Relaxed structures from a DFT study of interstitial F at the (101) twin boundary in MnP-type NiSi

They can include metastable forms and reference structures, such as a clean host or a free molecule. Learned potentials proposed many of the starting structures, and made any amorphous part.

A periodic cell (FNi112Si112), relaxed in r2SCAN with the first 40 atoms held:
225
Lattice="6.6893 7.5588 0 -6.6893 7.5588 0 0 0 26.6576" pbc="T T T"
Si -4.18 5.128 0.208
Si 2.509 5.129 0.208
Si -0.836 4.463 0.3
Ni -2.244 6.385 0.345
Ni 0.572 6.385 0.345
Ni 4.445 6.385 0.345
Si -0.836 12.023 0.3
Ni 0.572 13.943 0.345
Ni -2.636 4.137 1.7
Ni 0.964 4.137 1.699
Ni -2.636 11.696 1.7
Ni 0.964 11.696 1.699
Si 0.841 1.821 1.822
Ni -4.182 7.773 1.778
Ni 2.507 7.773 1.778
Si -2.514 9.378 1.822
Si 0.841 9.38 1.822
Si 4.175 9.378 1.822
Ni -0.835 7.816 1.908
Ni 5.854 7.816 1.908
Ni -0.835 4.036 24.75
Ni -0.835 11.595 24.75
Si -2.514 5.599 24.836
Si 0.841 5.6 24.835
Si 4.175 5.599 24.836
Si 0.841 13.159 24.835
Ni 2.507 3.994 24.88
Ni 2.507 11.553 24.88
Ni -5.725 7.917 24.958
Ni -2.636 7.916 24.958
Ni 0.964 7.916 24.958
Ni 4.053 7.916 24.958
Ni -2.244 2.605 26.313
Ni 0.572 2.605 26.313
Ni -2.244 10.165 26.313
Ni 0.572 10.164 26.313
Si -0.836 8.243 26.357
Si 5.853 8.243 26.357
Si -4.18 8.908 26.449
Si 2.509 8.908 26.449
Si -2.506 6.304 2.583
Si 0.831 6.302 2.583
Si 4.182 6.305 2.582
Si 0.833 13.861 2.583
Si -0.837 4.369 3.193
Si -0.836 11.929 3.189
Si 2.507 4.406 3.311
Si 2.508 11.965 3.314
Si -4.184 8.865 3.824
Si 2.509 8.864 3.825
Si -0.838 1.306 3.88
Si -0.834 8.865 3.88
Ni -2.506 2.87 4.026
Ni 0.829 2.869 4.022
Ni -2.505 10.429 4.018
Ni 0.831 10.428 4.022
Ni -4.183 6.613 4.131
Ni -0.837 6.577 4.137
Ni 2.505 6.612 4.13
Ni -0.836 14.136 4.135
Ni -2.513 8.218 5.44
Ni 4.176 8.22 5.45
Ni -0.834 4.374 5.502
Ni 2.508 4.374 5.536
Ni -5.85 8.222 5.454
Ni 0.846 8.222 5.455
Ni -0.833 11.932 5.495
Ni 2.508 11.932 5.543
Si -2.507 5.954 5.678
Si 0.836 5.961 5.686
Si 4.183 5.955 5.67
Si 0.835 13.52 5.686
Si -2.506 2.867 6.293
Si 0.83 2.869 6.292
Si -2.506 10.42 6.282
Si 0.836 10.428 6.293
Si -0.836 0.944 7.021
Si -4.18 8.504 7.014
Si -0.837 8.498 7.009
Si 2.509 8.509 7.026
Si -0.843 5.405 7.637
Si 2.503 5.412 7.638
Si -0.834 12.963 7.625
Si -4.178 5.413 7.651
Ni -5.857 6.995 7.809
Ni -2.509 6.993 7.777
Ni 0.834 6.996 7.81
Ni 4.18 6.996 7.771
Ni -0.844 10.705 7.848
Ni -0.843 3.145 7.863
Ni 2.513 3.15 7.852
Ni 2.513 10.708 7.868
Ni -2.506 4.749 9.209
Ni 0.833 4.785 9.181
Ni 4.182 4.757 9.178
Ni 0.837 12.344 9.181
Ni -0.845 0.954 9.294
Ni -4.167 8.496 9.27
Ni -0.849 8.495 9.27
Ni 2.518 8.514 9.295
Si 0.846 2.495 9.425
Si 0.825 10.054 9.425
Si -2.508 10.068 9.469
Si 4.182 10.083 9.524
Si -2.508 6.959 10.011
Si 4.182 6.96 9.994
Si -5.901 6.998 10.095
Si 0.883 6.999 10.096
Si 2.507 5.062 10.734
Si -0.836 12.621 10.735
Si -4.205 5.067 10.769
Si -0.81 5.069 10.77
Ni 0.863 3.527 11.406
Ni 0.807 11.085 11.406
Si -0.828 1.99 11.511
Ni -4.212 7.243 11.533
Ni -0.805 7.244 11.534
Si -4.168 9.536 11.477
Si -0.853 9.537 11.477
Si 2.499 9.551 11.512
Ni -2.51 11.152 11.52
Ni -2.508 3.63 11.615
Ni 2.664 7.23 11.624
Ni 5.699 7.229 11.625
F -2.509 6.945 12.919
Ni -0.395 4.921 13.017
Ni 2.274 4.942 12.984
Si -5.887 6.884 13.028
Si 0.871 6.886 13.027
Ni -0.602 12.5 12.984
Ni 2.068 12.478 13.016
Si 4.181 6.225 13.123
Si -2.509 5.278 13.495
Si 4.181 9.866 13.544
Si -2.509 10.021 13.492
Si 0.861 3.076 13.639
Si 0.811 10.634 13.638
Ni -0.567 1.169 13.685
Ni 2.24 8.728 13.686
Ni -4.497 8.774 13.657
Ni -0.521 8.775 13.657
Ni -0.98 3.404 15.026
Ni 2.665 3.411 15.04
Ni -0.993 10.97 15.039
Ni 2.651 10.962 15.028
Ni 4.18 7.354 15.112
Si -4.243 5.698 15.24
Si -0.777 5.698 15.242
Si 2.524 5.733 15.153
Ni -2.509 7.201 15.22
Ni -5.851 7.292 15.24
Ni 0.832 7.292 15.239
Si -0.854 13.291 15.154
Si -0.826 1.243 15.929
Si -4.155 8.785 15.898
Si -0.862 8.785 15.897
Si 2.498 8.801 15.93
Si 0.856 3.173 16.521
Si 0.815 10.731 16.521
Si -2.507 3.155 16.664
Si -2.507 10.684 16.668
Si -2.508 6.214 17.237
Si 0.853 6.254 17.239
Si 4.181 6.259 17.161
Si 0.819 13.813 17.24
Ni -0.805 4.668 17.376
Ni 2.514 4.687 17.362
Ni -0.841 12.245 17.363
Ni 2.478 12.227 17.375
Ni 0.85 0.977 17.468
Ni -2.506 8.488 17.489
Ni 0.82 8.535 17.468
Ni 4.182 8.509 17.472
Ni 0.839 3.185 18.833
Ni -4.182 6.899 18.803
Ni -0.836 6.896 18.808
Ni 2.519 6.906 18.792
Ni 5.841 6.902 18.797
Ni 0.827 10.744 18.834
Ni -2.509 3.19 18.884
Ni -2.509 10.754 18.89
Si -0.832 1.603 19.027
Si -4.182 9.166 19.017
Si -0.838 9.159 19.031
Si 2.501 9.169 19.013
Si -0.826 4.69 19.648
Si 2.506 4.702 19.631
Si -0.834 12.256 19.636
Si 2.498 12.255 19.643
Si -5.863 6.628 20.368
Si -2.507 6.621 20.371
Si 0.839 6.628 20.368
Si 4.183 6.626 20.37
Si 0.837 2.166 20.968
Si -2.507 9.715 20.985
Si 0.835 9.725 20.968
Si 4.182 9.715 20.988
Ni -4.182 8.134 21.119
Ni 2.508 8.137 21.119
Ni -2.514 4.421 21.208
Ni 0.848 4.426 21.207
Ni -0.834 8.135 21.161
Ni 5.856 8.138 21.161
Ni -2.514 11.983 21.207
Ni 0.835 11.984 21.207
Ni -0.834 2.791 22.521
Ni -0.837 10.348 22.521
Ni -4.182 10.383 22.527
Ni 2.504 10.385 22.526
Ni -5.861 6.641 22.637
Ni -2.505 6.639 22.635
Ni 0.833 6.641 22.636
Ni 4.184 6.64 22.634
Si -4.183 5.078 22.831
Si -0.835 5.078 22.775
Si 2.509 5.077 22.833
Si -0.839 12.636 22.777
Si -4.182 8.178 23.345
Si 2.507 8.181 23.345
Si -0.836 8.143 23.468
Si 5.853 8.146 23.468
Si 0.833 2.522 24.074
Si -2.506 10.081 24.075
Si 0.831 10.08 24.074
Si 4.183 10.083 24.073

A periodic cell (FNi112Si112), relaxed in r2SCAN with the first 40 atoms held:
225
Lattice="6.6893 7.5588 0 -6.6893 7.5588 0 0 0 26.6576" pbc="T T T"
Si -4.18 5.128 0.208
Si 2.509 5.129 0.208
Si -0.836 4.463 0.3
Ni -2.244 6.385 0.345
Ni 0.572 6.385 0.345
Ni 4.445 6.385 0.345
Si -0.836 12.023 0.3
Ni 0.572 13.943 0.345
Ni -2.636 4.137 1.7
Ni 0.964 4.137 1.699
Ni -2.636 11.696 1.7
Ni 0.964 11.696 1.699
Si 0.841 1.821 1.822
Ni -4.182 7.773 1.778
Ni 2.507 7.773 1.778
Si -2.514 9.378 1.822
Si 0.841 9.38 1.822
Si 4.175 9.378 1.822
Ni -0.835 7.816 1.908
Ni 5.854 7.816 1.908
Ni -0.835 4.036 24.75
Ni -0.835 11.595 24.75
Si -2.514 5.599 24.836
Si 0.841 5.6 24.835
Si 4.175 5.599 24.836
Si 0.841 13.159 24.835
Ni 2.507 3.994 24.88
Ni 2.507 11.553 24.88
Ni -5.725 7.917 24.958
Ni -2.636 7.916 24.958
Ni 0.964 7.916 24.958
Ni 4.053 7.916 24.958
Ni -2.244 2.605 26.313
Ni 0.572 2.605 26.313
Ni -2.244 10.165 26.313
Ni 0.572 10.164 26.313
Si -0.836 8.243 26.357
Si 5.853 8.243 26.357
Si -4.18 8.908 26.449
Si 2.509 8.908 26.449
Si -2.503 6.305 2.582
Si 0.832 6.303 2.582
Si 4.179 6.306 2.582
Si 0.832 13.864 2.58
Si -0.836 4.372 3.192
Si -0.838 11.932 3.182
Si 2.508 4.409 3.313
Si 2.51 11.969 3.305
Si -4.181 8.868 3.819
Si 2.506 8.867 3.822
Si -0.839 1.309 3.876
Si -0.837 8.867 3.878
Ni -2.506 2.872 4.017
Ni 0.83 2.874 4.016
Ni -2.505 10.431 4.016
Ni 0.829 10.433 4.01
Ni -4.18 6.615 4.123
Ni -0.834 6.578 4.137
Ni 2.503 6.614 4.131
Ni -0.84 14.137 4.129
Ni -5.847 8.224 5.435
Ni -2.513 8.225 5.444
Ni 0.841 8.22 5.442
Ni 4.172 8.224 5.445
Ni -0.832 4.381 5.5
Ni 2.504 4.382 5.54
Ni -0.837 11.93 5.482
Ni 2.509 11.929 5.525
Si -2.507 5.959 5.675
Si 0.835 5.967 5.7
Si 4.183 5.959 5.674
Si 0.835 13.513 5.66
Si -2.506 2.872 6.283
Si 0.832 2.871 6.28
Si -2.509 10.431 6.283
Si 0.832 10.422 6.273
Si -0.836 0.95 6.998
Si -4.183 8.516 7.004
Si -0.833 8.491 7.01
Si 2.503 8.497 7.014
Si -4.186 5.409 7.622
Si -0.832 5.418 7.646
Si -0.836 12.96 7.608
Si 2.498 5.424 7.658
Ni -0.831 3.158 7.847
Ni -5.857 6.997 7.754
Ni -2.523 6.997 7.782
Ni 0.833 6.991 7.827
Ni 4.192 6.997 7.781
Ni -0.833 10.703 7.842
Ni 2.503 10.705 7.846
Ni 2.498 3.16 7.852
Ni -2.515 4.791 9.164
Ni 0.833 4.801 9.243
Ni 4.189 4.792 9.163
Ni 0.835 12.316 9.162
Ni -0.809 0.956 9.26
Ni -4.211 8.516 9.261
Ni -0.848 8.51 9.263
Ni 2.518 8.51 9.264
Si 0.835 10.045 9.444
Si -2.521 10.063 9.412
Si 4.192 10.062 9.413
Si 0.833 2.537 9.453
Si -5.856 6.958 9.984
Si -2.59 7.014 10.049
Si 0.834 6.998 10.118
Si 4.261 7.013 10.05
Si -4.179 5.071 10.724
Si -0.838 12.631 10.724
Si -0.907 5.128 10.778
Si 2.576 5.125 10.777
Ni -2.505 3.554 11.391
Ni -2.514 11.114 11.39
Ni 0.834 11.151 11.441
Si -0.839 1.987 11.514
Ni 0.829 3.558 11.472
Ni -0.922 7.334 11.534
Ni 2.591 7.332 11.535
Si -4.185 9.55 11.515
Si -0.857 9.59 11.464
Si 2.524 9.589 11.466
Ni -4.321 7.239 11.607
Ni 5.991 7.238 11.608
Ni -4.031 4.925 12.975
F 0.831 5.583 12.997
Si -2.561 6.857 13.045
Si 4.229 6.856 13.046
Si 0.835 7.302 12.982
Ni -0.985 12.484 12.975
Ni -1.3 4.915 13.062
Ni 2.968 4.916 13.062
Si 0.837 13.947 13.147
Si 0.835 2.51 13.521
Si 0.835 10.399 13.514
Si -2.519 3.017 13.586
Si -2.501 10.577 13.585
Ni -3.989 8.706 13.687
Ni -0.951 8.718 13.668
Ni 2.622 8.717 13.668
Ni 5.659 8.706 13.688
Ni -0.735 3.4 15.051
Ni 2.406 3.401 15.051
Si -4.183 5.735 15.15
Ni -0.768 10.976 15.055
Ni 2.437 10.975 15.056
Si -0.839 13.293 15.15
Si -0.836 5.708 15.249
Si 2.504 5.711 15.247
Ni -5.855 7.338 15.176
Ni -2.508 7.313 15.239
Ni 0.833 7.344 15.241
Ni 4.179 7.314 15.24
Si -0.841 1.249 15.935
Si -4.176 8.807 15.935
Si -0.84 8.823 15.938
Si 2.51 8.821 15.938
Si -2.497 3.167 16.565
Si -2.521 10.727 16.566
Si 0.834 10.714 16.639
Si 0.835 3.146 16.654
Si -2.498 6.244 17.217
Si 0.835 6.231 17.223
Si 4.17 6.245 17.216
Si 0.835 13.794 17.187
Ni -0.845 4.663 17.405
Ni 2.517 4.664 17.404
Ni -0.85 12.242 17.367
Ni 2.52 12.242 17.366
Ni -5.854 8.496 17.486
Ni -2.507 8.526 17.492
Ni 0.833 8.514 17.5
Ni 4.182 8.527 17.492
Ni -4.179 6.895 18.794
Ni -0.837 6.893 18.821
Ni 2.506 6.896 18.816
Ni 5.85 6.892 18.799
Ni -2.508 3.185 18.859
Ni 0.834 3.183 18.889
Ni -2.512 10.743 18.86
Ni 0.833 10.744 18.876
Si -0.837 1.595 19.037
Si -4.184 9.161 19.024
Si -0.841 9.156 19.038
Si 2.509 9.164 19.024
Si -0.838 12.249 19.637
Si 2.509 12.254 19.632
Si -0.841 4.688 19.666
Si 2.512 4.695 19.661
Si -5.857 6.621 20.364
Si -2.51 6.624 20.374
Si 0.832 6.62 20.379
Si 4.186 6.624 20.373
Si 0.836 2.154 20.99
Si -2.507 9.717 20.98
Si 0.836 9.715 20.986
Si 4.181 9.718 20.979
Ni -4.181 8.129 21.124
Ni 2.509 8.133 21.127
Ni -2.523 4.421 21.214
Ni 0.841 4.42 21.223
Ni -0.836 8.134 21.17
Ni 5.853 8.131 21.166
Ni -2.506 11.98 21.214
Ni 0.841 11.98 21.207
Ni -0.84 2.788 22.525
Ni -0.838 10.346 22.525
Ni -4.18 10.384 22.531
Ni 2.507 10.382 22.531
Ni -5.859 6.64 22.634
Ni -2.509 6.639 22.639
Ni 0.831 6.639 22.642
Ni 4.188 6.639 22.639
Si -4.186 5.076 22.834
Si -0.841 5.078 22.777
Si 2.511 5.078 22.834
Si -0.833 12.635 22.777
Si -4.182 8.18 23.348
Si 2.509 8.178 23.349
Si -0.838 8.142 23.471
Si 5.852 8.144 23.471
Si 0.832 2.522 24.075
Si -2.506 10.081 24.076
Si 0.832 10.08 24.076
Si 4.182 10.081 24.077

A periodic cell (FNi112Si112), relaxed in r2SCAN with the first 40 atoms held:
225
Lattice="6.6893 7.5588 0 -6.6893 7.5588 0 0 0 26.6576" pbc="T T T"
Si -4.18 5.128 0.208
Si 2.509 5.129 0.208
Si -0.836 4.463 0.3
Ni -2.244 6.385 0.345
Ni 0.572 6.385 0.345
Ni 4.445 6.385 0.345
Si -0.836 12.023 0.3
Ni 0.572 13.943 0.345
Ni -2.636 4.137 1.7
Ni 0.964 4.137 1.699
Ni -2.636 11.696 1.7
Ni 0.964 11.696 1.699
Si 0.841 1.821 1.822
Ni -4.182 7.773 1.778
Ni 2.507 7.773 1.778
Si -2.514 9.378 1.822
Si 0.841 9.38 1.822
Si 4.175 9.378 1.822
Ni -0.835 7.816 1.908
Ni 5.854 7.816 1.908
Ni -0.835 4.036 24.75
Ni -0.835 11.595 24.75
Si -2.514 5.599 24.836
Si 0.841 5.6 24.835
Si 4.175 5.599 24.836
Si 0.841 13.159 24.835
Ni 2.507 3.994 24.88
Ni 2.507 11.553 24.88
Ni -5.725 7.917 24.958
Ni -2.636 7.916 24.958
Ni 0.964 7.916 24.958
Ni 4.053 7.916 24.958
Ni -2.244 2.605 26.313
Ni 0.572 2.605 26.313
Ni -2.244 10.165 26.313
Ni 0.572 10.164 26.313
Si -0.836 8.243 26.357
Si 5.853 8.243 26.357
Si -4.18 8.908 26.449
Si 2.509 8.908 26.449
Si -2.508 6.304 2.582
Si 0.832 6.304 2.583
Si 4.184 6.304 2.582
Si 0.832 13.862 2.584
Si -0.838 4.37 3.189
Si -0.837 11.929 3.193
Si 2.509 4.407 3.311
Si 2.508 11.964 3.314
Si -4.18 8.865 3.824
Si 2.506 8.865 3.824
Si -0.839 1.306 3.88
Si -0.836 8.864 3.881
Ni -2.506 2.869 4.022
Ni 0.83 2.87 4.018
Ni -2.504 10.428 4.022
Ni 0.83 10.43 4.026
Ni -4.181 6.613 4.131
Ni -0.84 6.576 4.135
Ni 2.509 6.613 4.129
Ni -0.838 14.136 4.137
Ni -5.847 8.219 5.44
Ni -0.837 4.374 5.495
Ni 2.511 4.373 5.537
Ni -2.51 8.222 5.454
Ni 0.843 8.221 5.45
Ni 4.172 8.222 5.454
Ni -0.837 11.933 5.502
Ni 2.51 11.933 5.543
Si -2.507 5.961 5.685
Si 0.836 5.955 5.671
Si 4.182 5.961 5.685
Si 0.835 13.514 5.678
Si -2.51 2.869 6.292
Si 0.833 2.861 6.282
Si -2.503 10.428 6.293
Si 0.833 10.426 6.292
Si -4.182 8.505 7.014
Si -0.837 8.503 7.021
Si 2.509 8.509 7.026
Si 5.853 8.498 7.009
Si -0.842 5.405 7.625
Si 2.511 5.412 7.638
Si -0.834 12.964 7.638
Si -4.188 5.413 7.65
Ni -0.832 3.147 7.848
Ni -5.857 6.993 7.777
Ni -2.509 6.996 7.809
Ni 0.834 6.996 7.771
Ni 4.179 6.996 7.81
Ni 2.501 3.149 7.853
Ni -0.832 10.704 7.863
Ni 2.501 10.707 7.867
Ni -2.51 4.786 9.181
Ni 0.834 4.757 9.178
Ni 4.185 4.786 9.181
Ni 0.836 12.307 9.208
Ni -0.824 0.937 9.27
Ni -4.194 8.496 9.271
Ni -0.826 8.513 9.294
Ni 2.5 8.513 9.294
Si -2.518 10.054 9.425
Si 4.19 10.055 9.424
Si 0.835 2.509 9.469
Si 0.836 10.083 9.524
Si -5.854 6.959 10.011
Si 0.835 6.96 9.995
Si -2.46 6.999 10.094
Si 4.133 6.998 10.095
Si -0.838 5.063 10.735
Si 2.508 5.06 10.734
Si -4.156 5.069 10.77
Si -0.86 12.627 10.769
Ni -2.482 3.527 11.406
Ni -2.537 11.086 11.405
Si -0.824 1.978 11.477
Ni 0.833 3.594 11.519
Ni -4.149 7.244 11.533
Ni 5.821 7.243 11.534
Si -4.197 9.538 11.477
Si -0.845 9.551 11.511
Si 2.515 9.55 11.512
Ni -0.683 7.23 11.625
Ni 2.355 7.229 11.624
Ni 0.835 11.19 11.615
F -5.854 6.947 12.916
Ni -3.739 4.921 13.017
Ni -1.07 4.943 12.984
Ni 2.742 4.94 12.983
Si -2.475 6.886 13.028
Si 4.146 6.884 13.029
Ni -1.278 12.479 13.016
Si 0.837 6.228 13.123
Si 0.836 2.462 13.491
Si 0.836 9.87 13.545
Si 0.836 12.84 13.491
Si -2.484 3.077 13.638
Si -2.535 10.635 13.637
Ni -1.105 8.728 13.685
Ni 2.778 8.728 13.685
Ni -3.866 8.774 13.656
Ni 5.535 8.775 13.656
Ni -0.679 3.411 15.038
Ni 2.351 3.411 15.039
Ni -0.697 10.962 15.028
Ni 2.368 10.963 15.028
Ni 0.835 7.355 15.112
Si -4.122 5.699 15.24
Si -0.82 5.733 15.154
Si 2.49 5.733 15.152
Ni -5.856 7.201 15.219
Ni -2.512 7.292 15.24
Ni 4.184 7.292 15.241
Si -0.899 13.256 15.24
Si -0.81 1.227 15.896
Si -4.208 8.784 15.897
Si -0.848 8.802 15.929
Si 2.52 8.801 15.93
Si -2.486 3.173 16.521
Si -2.531 10.731 16.521
Si 0.836 3.124 16.668
Si 0.835 10.714 16.663
Si -2.491 6.253 17.239
Si 0.835 6.26 17.161
Si 4.163 6.253 17.24
Si 0.835 13.773 17.237
Ni -0.83 4.687 17.363
Ni 2.502 4.687 17.363
Ni -0.867 12.226 17.375
Ni 2.539 12.227 17.375
Ni -5.855 8.487 17.489
Ni -2.524 8.535 17.468
Ni 0.834 8.509 17.471
Ni 4.199 8.536 17.467
Ni -2.503 3.185 18.833
Ni -4.18 6.898 18.804
Ni -0.827 6.903 18.797
Ni 2.496 6.906 18.792
Ni 5.851 6.895 18.808
Ni -2.516 10.744 18.833
Ni 0.834 3.195 18.89
Ni 0.834 10.749 18.883
Si -0.837 1.599 19.031
Si -4.184 9.166 19.018
Si -0.844 9.162 19.026
Si 2.513 9.169 19.013
Si -0.839 4.696 19.636
Si 2.51 4.703 19.631
Si -0.847 12.249 19.648
Si 2.518 12.255 19.643
Si -5.857 6.62 20.371
Si -2.5 6.628 20.369
Si 0.832 6.625 20.37
Si 4.177 6.628 20.368
Si 0.835 2.156 20.985
Si -2.508 9.724 20.968
Si 0.836 9.715 20.987
Si 4.183 9.724 20.968
Ni -4.179 8.133 21.119
Ni 2.51 8.137 21.119
Ni -2.507 4.425 21.207
Ni 0.842 4.423 21.208
Ni -0.837 8.138 21.161
Ni 5.852 8.135 21.162
Ni -2.521 11.984 21.207
Ni 0.841 11.98 21.208
Ni -0.838 2.788 22.521
Ni -0.841 10.349 22.521
Ni -4.181 10.383 22.526
Ni 2.511 10.385 22.526
Ni -5.859 6.639 22.635
Ni -2.503 6.641 22.637
Ni 0.831 6.641 22.634
Ni 4.182 6.641 22.637
Si -4.18 5.078 22.831
Si -0.835 5.077 22.776
Si 2.506 5.077 22.833
Si -0.839 12.637 22.775
Si -4.181 8.178 23.346
Si 2.508 8.181 23.345
Si -0.837 8.145 23.468
Si 5.852 8.143 23.468
Si 0.832 2.521 24.074
Si -2.507 10.081 24.075
Si 0.832 10.081 24.072
Si 4.184 10.081 24.075

A periodic cell (FNi112Si112), relaxed in r2SCAN with the first 40 atoms held:
225
Lattice="6.6893 7.5588 0 -6.6893 7.5588 0 0 0 26.6576" pbc="T T T"
Si -4.18 5.128 0.208
Si 2.509 5.129 0.208
Si -0.836 4.463 0.3
Ni -2.244 6.385 0.345
Ni 0.572 6.385 0.345
Ni 4.445 6.385 0.345
Si -0.836 12.023 0.3
Ni 0.572 13.943 0.345
Ni -2.636 4.137 1.7
Ni 0.964 4.137 1.699
Ni -2.636 11.696 1.7
Ni 0.964 11.696 1.699
Si 0.841 1.821 1.822
Ni -4.182 7.773 1.778
Ni 2.507 7.773 1.778
Si -2.514 9.378 1.822
Si 0.841 9.38 1.822
Si 4.175 9.378 1.822
Ni -0.835 7.816 1.908
Ni 5.854 7.816 1.908
Ni -0.835 4.036 24.75
Ni -0.835 11.595 24.75
Si -2.514 5.599 24.836
Si 0.841 5.6 24.835
Si 4.175 5.599 24.836
Si 0.841 13.159 24.835
Ni 2.507 3.994 24.88
Ni 2.507 11.553 24.88
Ni -5.725 7.917 24.958
Ni -2.636 7.916 24.958
Ni 0.964 7.916 24.958
Ni 4.053 7.916 24.958
Ni -2.244 2.605 26.313
Ni 0.572 2.605 26.313
Ni -2.244 10.165 26.313
Ni 0.572 10.164 26.313
Si -0.836 8.243 26.357
Si 5.853 8.243 26.357
Si -4.18 8.908 26.449
Si 2.509 8.908 26.449
Si -2.509 6.308 2.58
Si 0.833 6.306 2.581
Si 4.178 6.307 2.581
Si 0.825 13.863 2.583
Si -0.835 4.376 3.185
Si -0.844 11.935 3.193
Si 2.506 4.415 3.314
Si 2.505 11.971 3.305
Si -4.189 8.866 3.819
Si 2.504 8.876 3.822
Si -0.839 1.313 3.875
Si -0.847 8.873 3.874
Ni -2.505 2.88 4.009
Ni 0.829 2.877 4.016
Ni -2.516 10.435 4.019
Ni 0.82 10.438 4.011
Ni -4.189 6.615 4.124
Ni -0.839 6.583 4.131
Ni 2.504 6.622 4.131
Ni -0.848 14.141 4.137
Ni -5.854 8.23 5.445
Ni -2.529 8.231 5.442
Ni 0.83 8.236 5.437
Ni 4.175 8.234 5.439
Ni -0.837 4.386 5.489
Ni 2.502 4.392 5.543
Ni -0.854 11.946 5.502
Ni 2.497 11.941 5.524
Si -2.513 5.961 5.661
Si 0.828 5.976 5.683
Si 4.174 5.978 5.698
Si 0.822 13.523 5.675
Si -2.503 2.882 6.273
Si 0.829 2.878 6.279
Si -2.533 10.439 6.284
Si 0.811 10.442 6.277
Si -4.196 8.527 7.021
Si -0.848 8.517 6.997
Si 2.502 8.517 6.989
Si 5.842 8.51 7.014
Si -4.193 5.429 7.619
Si -0.819 5.417 7.632
Si 2.497 5.438 7.656
Ni -2.517 7.012 7.75
Si -0.889 12.979 7.662
Ni -0.828 3.162 7.846
Ni -5.873 7.011 7.774
Ni 0.822 7.014 7.795
Ni 4.165 7.009 7.815
Ni -0.876 10.729 7.847
Ni 2.5 10.722 7.827
Ni 2.484 3.174 7.873
Ni -2.505 4.793 9.134
Ni 0.817 12.369 9.144
Ni 0.87 4.829 9.224
Ni 2.497 8.542 9.226
Ni -0.829 0.961 9.279
Ni 4.071 4.816 9.295
Ni -0.878 8.536 9.256
Ni -4.206 8.559 9.284
Si 0.813 10.082 9.384
Si 4.18 10.073 9.399
Si 0.817 2.557 9.476
Si -2.533 10.111 9.466
Si -5.836 7.014 10.031
Si -2.551 6.994 9.978
Si 4.165 7.005 10.089
Si 0.761 7.051 10.063
Si -4.191 5.101 10.692
Si -0.858 5.118 10.726
Si -0.815 12.703 10.734
Si 2.436 5.212 11.104
Ni -2.527 3.594 11.369
Si 2.486 9.67 11.418
Ni 0.808 11.154 11.366
Si -0.846 2.034 11.488
Ni 0.815 3.646 11.471
Ni 2.468 7.46 11.474
Si -0.762 9.518 11.485
Si -4.167 9.613 11.536
Ni -2.331 11.07 11.518
Ni -4.153 7.288 11.555
Ni -0.994 7.275 11.573
Ni 5.895 7.282 11.586
F 3.416 4.966 12.52
Si 0.826 6.951 12.895
Ni -4.201 4.939 12.955
Ni -1.191 4.921 12.951
Si 4.144 7.473 12.976
Ni -0.47 12.503 13.002
Si -2.604 6.707 13.117
Si -5.802 6.783 13.086
Si 0.909 2.747 13.519
Si -2.513 2.959 13.518
Ni 2.342 8.789 13.639
Si -2.419 9.994 13.555
Si 0.837 10.65 13.562
Ni -0.764 1.176 13.681
Ni -4.227 8.615 13.702
Ni -0.562 8.681 13.677
Ni 0.984 4.957 13.916
Ni -0.792 3.402 15.043
Ni -0.936 10.964 15.027
Ni 2.606 3.333 15.089
Ni 2.536 10.989 15.057
Si -0.898 13.273 15.131
Si -0.819 5.696 15.183
Si -4.18 5.751 15.152
Ni 0.935 7.215 15.182
Ni -5.881 7.312 15.238
Ni -2.457 7.326 15.219
Ni 4.13 7.292 15.18
Si 2.62 5.611 15.294
Si -0.84 1.244 15.931
Si -0.768 8.766 15.915
Si 2.501 8.837 15.908
Si -4.166 8.753 15.967
Si 0.881 3.136 16.606
Si -2.481 3.163 16.583
Si 0.81 10.722 16.567
Si -2.484 10.669 16.651
Si -2.484 6.212 17.203
Si 0.875 6.212 17.243
Si 4.198 6.235 17.242
Si 0.822 13.78 17.191
Ni 2.548 4.636 17.442
Ni -0.81 4.656 17.38
Ni -0.833 12.219 17.383
Ni 2.508 12.234 17.356
Ni -5.862 8.492 17.5
Ni -2.461 8.479 17.494
Ni 0.864 8.487 17.471
Ni 4.18 8.506 17.463
Ni -4.176 6.878 18.787
Ni -0.814 6.877 18.811
Ni 2.523 6.891 18.829
Ni 5.861 6.884 18.815
Ni -2.499 3.177 18.85
Ni 0.851 3.167 18.873
Ni -2.491 10.718 18.891
Ni 0.839 10.74 18.854
Si -0.835 1.59 19.032
Si -4.168 9.14 19.017
Si -0.811 9.137 19.039
Si 2.516 9.16 19.013
Si -0.826 4.675 19.647
Si 2.517 12.243 19.624
Si 2.522 4.68 19.684
Si -0.826 12.24 19.652
Si -5.845 6.617 20.368
Si -2.498 6.615 20.363
Si 0.845 6.608 20.38
Si 4.195 6.61 20.385
Si 0.846 2.145 20.986
Si -2.5 9.699 20.994
Si 0.844 9.712 20.973
Si 4.19 9.712 20.973
Ni -4.172 8.117 21.125
Ni 2.518 8.132 21.125
Ni -2.512 4.415 21.204
Ni 0.841 4.408 21.223
Ni -0.823 8.121 21.169
Ni 5.859 8.127 21.166
Ni -2.495 11.966 21.226
Ni 0.856 11.975 21.207
Ni -0.835 2.784 22.523
Ni -0.828 10.34 22.524
Ni -4.176 10.38 22.533
Ni 2.513 10.377 22.525
Ni -5.852 6.636 22.634
Ni -2.502 6.635 22.634
Ni 0.834 6.634 22.642
Ni 4.192 6.636 22.646
Si -4.176 5.072 22.832
Si -0.839 5.073 22.776
Si 2.513 5.074 22.836
Si -0.825 12.632 22.777
Si -4.179 8.176 23.347
Si 2.51 8.176 23.348
Si -0.833 8.14 23.472
Si 5.856 8.142 23.47
Si 0.834 2.521 24.074
Si -2.502 10.08 24.075
Si 0.836 10.078 24.076
Si 4.185 10.079 24.075
